Relaxed structures from a DFT study of SiMe3(NHSiMe3) adsorbed on a free monolayer of MoS2

They can include metastable forms and reference structures, such as a clean host or a free molecule. Learned potentials proposed many of the starting structures, and made any amorphous part.

A slab (C6H19Mo16NS32Si2), relaxed in r2SCAN+rVV10 with the first atom held:
76
Lattice="12.6927 0 0 -6.3464 10.9922 0 0 0 27" pbc="T T F"
S 1.587 0.916 5
S 4.757 0.915 5
S 7.93 0.915 4.998
S 11.105 0.915 4.997
S -0.001 3.663 4.996
S 3.171 3.664 4.999
S 6.344 3.665 4.999
S 9.515 3.664 4.998
S -1.589 6.414 4.996
S 1.586 6.413 4.996
S 4.76 6.412 4.998
S 7.932 6.412 5.001
S -3.175 9.159 5.001
S -0.002 9.162 4.999
S 3.172 9.161 4.997
S 6.346 9.16 5
Mo -1.588 4.581 6.549
Mo -0.002 1.831 6.553
Mo 3.171 1.833 6.556
Mo 6.344 1.832 6.553
Mo 9.517 1.831 6.551
Mo 1.585 4.582 6.553
Mo 4.757 4.581 6.554
Mo 7.929 4.58 6.557
Mo -3.173 7.327 6.557
Mo -0.001 7.329 6.551
Mo 3.173 7.329 6.552
Mo 6.345 7.329 6.555
Mo -4.761 10.076 6.556
Mo -1.588 10.076 6.556
Mo 1.585 10.076 6.554
Mo 4.759 10.076 6.554
S 1.585 0.916 8.111
S 4.758 0.916 8.111
S 7.931 0.916 8.109
S 11.103 0.915 8.108
S -0.005 3.665 8.103
S 3.169 3.666 8.112
S 6.34 3.662 8.108
S 9.521 3.662 8.106
S -1.582 6.409 8.108
S 1.587 6.416 8.105
S 4.758 6.413 8.111
S 7.93 6.414 8.111
S -3.174 9.16 8.114
S -0.001 9.159 8.11
S 3.172 9.16 8.109
S 6.345 9.161 8.111
H 7.866 4.48 10.43
H -0.126 2.01 10.513
H 0.792 5.021 10.559
H -2.972 6.989 10.568
H 10.393 3.635 10.872
C 7.777 4.582 11.514
C -0.008 2.047 11.6
C 0.777 4.996 11.651
H 6.955 5.276 11.707
C -2.994 6.942 11.659
H 1.033 1.795 11.82
N -2.072 4.085 11.752
H 7.498 3.605 11.915
H -0.642 1.266 12.027
H 1.793 4.774 11.991
H 0.523 6.003 11.995
H -2.034 7.321 12.021
H -3.774 7.626 12.004
Si -0.457 3.732 12.276
Si 9.383 5.192 12.254
C -0.355 3.704 14.142
C 9.244 5.239 14.117
H 0.632 3.342 14.444
H 8.363 5.821 14.399
H 9.135 4.239 14.541
H -1.103 3.041 14.579
H -0.484 4.694 14.582
H -2.586 5.712 14.589

A slab (C6H19Mo16NS32Si2), relaxed in r2SCAN+rVV10 with the first atom held:
76
Lattice="12.6927 0 0 -6.3464 10.9922 0 0 0 27" pbc="T T F"
S 1.587 0.916 5
S 4.764 0.918 5.002
S 7.933 0.919 5.004
S 11.106 0.917 5.002
S -0.001 3.668 5.002
S 3.174 3.668 5.001
S 6.347 3.666 5.006
S 9.519 3.668 5.004
S -1.586 6.415 5.005
S 1.587 6.416 5.005
S 4.761 6.415 5.006
S 7.933 6.415 5.006
S -3.173 9.162 5.005
S 0.001 9.162 5.004
S 3.175 9.162 5.004
S 6.348 9.162 5.006
Mo 0 1.836 6.555
Mo 3.175 1.834 6.553
Mo 6.347 1.834 6.562
Mo 9.521 1.835 6.558
Mo -1.587 4.583 6.56
Mo 1.585 4.583 6.557
Mo 4.76 4.583 6.56
Mo 7.934 4.583 6.56
Mo -3.173 7.33 6.561
Mo 0 7.331 6.561
Mo 3.174 7.33 6.561
Mo 6.347 7.33 6.561
Mo -4.759 10.079 6.562
Mo -1.585 10.079 6.558
Mo 1.588 10.078 6.558
Mo 4.761 10.079 6.559
S 1.588 0.926 8.109
S 4.756 0.917 8.114
S 7.938 0.916 8.113
S 11.108 0.919 8.114
S 0 3.666 8.113
S 3.169 3.663 8.11
S 6.347 3.669 8.115
S 9.52 3.666 8.116
S -1.586 6.415 8.117
S 1.587 6.413 8.116
S 4.76 6.415 8.118
S 7.933 6.415 8.118
S -3.17 9.162 8.114
S 0.001 9.164 8.117
S 3.174 9.163 8.116
S 6.345 9.163 8.116
H 6.339 1.837 10.34
H -4.574 10.203 10.399
H 4.422 4.263 10.633
H 2.932 1.891 11.118
H -1.65 9.662 11.135
H 0.725 0.179 11.439
C 6.451 1.817 11.426
C -4.839 10.408 11.438
H 6.67 0.785 11.71
H 7.324 2.427 11.678
C 4.595 4.214 11.711
N 3.505 1.509 11.86
H 5.457 4.849 11.929
H -5.269 9.493 11.852
H 3.723 4.646 12.208
C -1.961 9.696 12.183
Si 4.902 2.454 12.263
Si -3.342 10.938 12.424
H -2.273 8.69 12.476
H -1.08 9.95 12.78
C 5.196 2.388 14.108
C -3.804 10.972 14.237
H 1.745 0.703 14.425
H 5.452 1.379 14.44
H 6.035 3.036 14.377
H -4.162 9.99 14.558
H 4.321 2.715 14.673
H 3.387 0.246 14.874
